Relaxed crystal structures

Tl2SiS3 (P-1), relaxed in rev-vdW-DF2:
{"group": "P-1", "cell": {"a": 6.655, "b": 6.687, "c": 8.406, "alpha": 68.07, "beta": 90.32, "gamma": 67.65}, "sites": [["Tl", "2i", 0.0596, 0.1142, 0.1711], ["Tl", "2i", 0.3138, 0.2607, 0.6092], ["Si", "2i", 0.4531, 0.4319, 0.1786], ["S", "2i", 0.1276, 0.5137, 0.2269], ["S", "2i", 0.3006, 0.753, 0.599], ["S", "2i", 0.4786, 0.7533, 0.996]]}

Tl2ZrS3 (P21/m), relaxed in rev-vdW-DF2:
{"group": "P2_1/m", "cell": {"a": 7.881, "b": 3.778, "c": 10.343, "beta": 97.15}, "sites": [["Tl", "2e", 0.5659, 0.75, 0.1585], ["Tl", "2e", 0.7507, 0.25, 0.4986], ["Zr", "2e", 0.0888, 0.25, 0.1641], ["S", "2e", 0.8106, 0.25, 0.9847], ["S", "2e", 0.9539, 0.75, 0.2856], ["S", "2e", 0.365, 0.25, 0.3066]]}

Na2ZrS3 (C2/m), relaxed in rev-vdW-DF2:
{"group": "C2/m", "cell": {"a": 6.637, "b": 11.508, "c": 6.914, "beta": 108.89}, "sites": [["Zr", "4g", 0, 0.1684, 0], ["Na", "2b", 0, 0.5, 0], ["Na", "2c", 0, 0, 0.5], ["Na", "4h", 0, 0.6578, 0.5], ["S", "4i", 0.2153, 0, 0.2228], ["S", "8j", 0.2556, 0.3199, 0.224]]}

NaZrS2 (R-3m), relaxed in rev-vdW-DF2:
{"group": "R-3m", "cell": {"a": 3.654, "c": 20.341}, "sites": [["Na", "3a", 0, 0, 0], ["Zr", "3b", 0, 0, 0.5], ["S", "6c", 0, 0, 0.2425]]}

Na2TiS3 (C2/m), relaxed in rev-vdW-DF2:
{"group": "C2/m", "cell": {"a": 6.416, "b": 11.152, "c": 6.852, "beta": 108.62}, "sites": [["Ti", "4g", 0, 0.1701, 0], ["Na", "2b", 0, 0.5, 0], ["Na", "2c", 0, 0, 0.5], ["Na", "4h", 0, 0.654, 0.5], ["S", "4i", 0.2017, 0, 0.2108], ["S", "8j", 0.2576, 0.3146, 0.2147]]}

K2ZrS3 (P21/m), relaxed in rev-vdW-DF2:
{"group": "P2_1/m", "cell": {"a": 7.613, "b": 3.848, "c": 10.27, "beta": 94.57}, "sites": [["K", "2e", 0.5816, 0.75, 0.1479], ["K", "2e", 0.7472, 0.25, 0.4812], ["Zr", "2e", 0.0978, 0.25, 0.1711], ["S", "2e", 0.8085, 0.25, 0.9862], ["S", "2e", 0.9498, 0.75, 0.2913], ["S", "2e", 0.3711, 0.25, 0.3056]]}

Na2ZrS3 (P21/m), relaxed in rev-vdW-DF2:
{"group": "P2_1/m", "cell": {"a": 6.968, "b": 3.771, "c": 9.584, "beta": 92.04}, "sites": [["Na", "2e", 0.5808, 0.75, 0.1592], ["Na", "2e", 0.7425, 0.25, 0.4906], ["Zr", "2e", 0.102, 0.25, 0.179], ["S", "2e", 0.7872, 0.25, 0.992], ["S", "2e", 0.9334, 0.75, 0.3093], ["S", "2e", 0.3949, 0.25, 0.3188]]}

Li2HfS3 (P21/m), relaxed in rev-vdW-DF2:
{"group": "P2_1/m", "cell": {"a": 6.412, "b": 3.656, "c": 9.015, "beta": 91.08}, "sites": [["Li", "2e", 0.574, 0.75, 0.1794], ["Li", "2e", 0.7343, 0.25, 0.511], ["Hf", "2e", 0.1024, 0.25, 0.1821], ["S", "2e", 0.7651, 0.25, 0.9967], ["S", "2e", 0.9229, 0.75, 0.324], ["S", "2e", 0.4175, 0.25, 0.3296]]}

Li2HfS3 (Immm), relaxed in rev-vdW-DF2:
{"group": "Immm", "cell": {"a": 3.646, "b": 11.15, "c": 5.098}, "sites": [["Hf", "2a", 0, 0, 0], ["Li", "4g", 0, 0.3386, 0], ["S", "2c", 0.5, 0.5, 0], ["S", "4h", 0, 0.341, 0.5]]}

Na2ZrS3 (Immm), relaxed in rev-vdW-DF2:
{"group": "Immm", "cell": {"a": 3.766, "b": 12.203, "c": 5.299}, "sites": [["Zr", "2a", 0, 0, 0], ["Na", "4g", 0, 0.3275, 0], ["S", "2c", 0.5, 0.5, 0], ["S", "4h", 0, 0.3555, 0.5]]}

Hf2SeS3 (P-3m1), relaxed in rev-vdW-DF2:
{"group": "P-3m1", "cell": {"a": 7.294, "c": 5.957}, "sites": [["Hf", "1a", 0, 0, 0], ["Hf", "3e", 0.5, 0, 0], ["Se", "2d", "1/3", "2/3", 0.7255], ["S", "6i", 0.1669, 0.8331, 0.2412]]}

Na2ZrS3 (C2/m), relaxed in rev-vdW-DF2:
{"group": "C2/m", "cell": {"a": 17.143, "b": 3.775, "c": 8.046, "beta": 104.93}, "sites": [["Zr", "4i", 0.3419, 0, 0.1724], ["S", "4i", 0.1755, 0, 0.0622], ["S", "4i", 0.8269, 0, 0.3804], ["S", "4i", 0.487, 0, 0.2411], ["Na", "2a", 0, 0, 0], ["Na", "2c", 0, 0, 0.5], ["Na", "4i", 0.6585, 0, 0.3338]]}

Na2ZrS3 (Imm2), relaxed in rev-vdW-DF2:
{"group": "Imm2", "cell": {"a": 3.739, "b": 12.138, "c": 5.502}, "sites": [["Zr", "2a", 0, 0, 0.052], ["Na", "4d", 0, 0.3261, -0.0034], ["S", "2a", 0, 0, 0.4878], ["S", "4d", 0, 0.3559, 0.4925]]}

Th2SeS3 (P21/m), relaxed in rev-vdW-DF2:
{"group": "P2_1/m", "cell": {"a": 7.384, "b": 4.282, "c": 8.686, "beta": 89.52}, "sites": [["Th", "2e", 0.2665, 0.25, 0.1271], ["Th", "2e", 0.7535, 0.25, 0.3812], ["S", "2e", 0.1408, 0.25, 0.4321], ["S", "2e", 0.6427, 0.25, 0.0688], ["Se", "2e", 0.0336, 0.25, 0.8327], ["S", "2e", 0.5285, 0.25, 0.6653]]}

Th2SeS3 (Pmn21), relaxed in rev-vdW-DF2:
{"group": "Pmn2_1", "cell": {"a": 4.282, "b": 7.377, "c": 8.696}, "sites": [["Th", "2a", 0, 0.0056, 0.125], ["Th", "2a", 0, 0.5146, 0.3787], ["S", "2a", 0, 0.8929, 0.4334], ["S", "2a", 0, 0.3911, 0.07], ["Se", "2a", 0, 0.7805, 0.8328], ["S", "2a", 0, 0.2806, 0.6663]]}

Th2SeS3 (Pmc21), relaxed in rev-vdW-DF2:
{"group": "Pmc2_1", "cell": {"a": 4.285, "b": 8.693, "c": 7.377}, "sites": [["Th", "2a", 0, 0.8764, 0.26], ["S", "2a", 0, 0.1803, 0.1407], ["Se", "2a", 0, 0.5825, 0.0321], ["Th", "2b", 0.5, 0.6309, 0.7397], ["S", "2b", 0.5, 0.317, 0.8572], ["S", "2b", 0.5, 0.9159, 0.97]]}

Th2SeS3 (Pmc21), relaxed in r2SCAN:
{"group": "Pmc2_1", "cell": {"a": 4.33, "b": 8.7, "c": 7.412}, "sites": [["Th", "2a", 0, 0.8737, 0.26], ["S", "2a", 0, 0.1791, 0.1408], ["Se", "2a", 0, 0.5829, 0.0321], ["Th", "2b", 0.5, 0.6334, 0.7411], ["S", "2b", 0.5, 0.3176, 0.8587], ["S", "2b", 0.5, 0.9145, 0.9708]]}
